Relaxed crystal structures

HgCd2S3 (Cc), relaxed in r2SCAN+rVV10:
{"group": "Cc", "cell": {"a": 7.182, "b": 12.436, "c": 7.188, "beta": 109.53}, "sites": [["Hg", "4a", 0, 0.0841, 0], ["Cd", "4a", 0.0001, 0.25, 0.5002], ["Cd", "4a", 0.4985, 0.0829, 0.5002], ["S", "4a", 0.3729, 0.4159, 0.123], ["S", "4a", 0.3739, 0.2483, 0.6266], ["S", "4a", 0.3774, 0.0837, 0.1266]]}

HgCd2S3 (Cmc21), relaxed in r2SCAN+rVV10:
{"group": "Cmc2_1", "cell": {"a": 12.447, "b": 7.189, "c": 6.767}, "sites": [["Cd", "8b", 0.1669, 0.3331, 0], ["Hg", "4a", 0, 0.1678, 0.4997], ["S", "8b", 0.1679, 0.3351, 0.3747], ["S", "4a", 0, 0.1683, 0.8781]]}
